Relaxed crystal structures

LaCu6 (P21/c), relaxed in r2SCAN:
{"group": "P2_1/c", "cell": {"a": 5.09, "b": 10.154, "c": 8.086, "beta": 93.63}, "sites": [["La", "4e", 0.2264, 0.063, 0.2366], ["Cu", "4e", -0.0038, 0.1927, 0.57], ["Cu", "4e", 0.2528, 0.7536, 0.1817], ["Cu", "4e", 0.269, 0.1413, 0.8468], ["Cu", "4e", 0.2515, 0.5154, 0.0978], ["Cu", "4e", 0.3065, 0.5986, 0.4395], ["Cu", "4e", 0.4902, 0.1865, 0.5591]]}

La3PdCu5 (P-62m), relaxed in r2SCAN:
{"group": "P-62m", "cell": {"a": 7.354, "c": 3.903}, "sites": [["La", "3f", 0.394, 0, 0], ["Pd", "1a", 0, 0, 0], ["Cu", "2d", "1/3", "2/3", 0.5], ["Cu", "3g", 0.7431, 0, 0.5]]}

LaPdCu (P-6m2), relaxed in r2SCAN:
{"group": "P-6m2", "cell": {"a": 4.389, "c": 3.887}, "sites": [["La", "1a", 0, 0, 0], ["Pd", "1d", "1/3", "2/3", 0.5], ["Cu", "1f", "2/3", "1/3", 0.5]]}
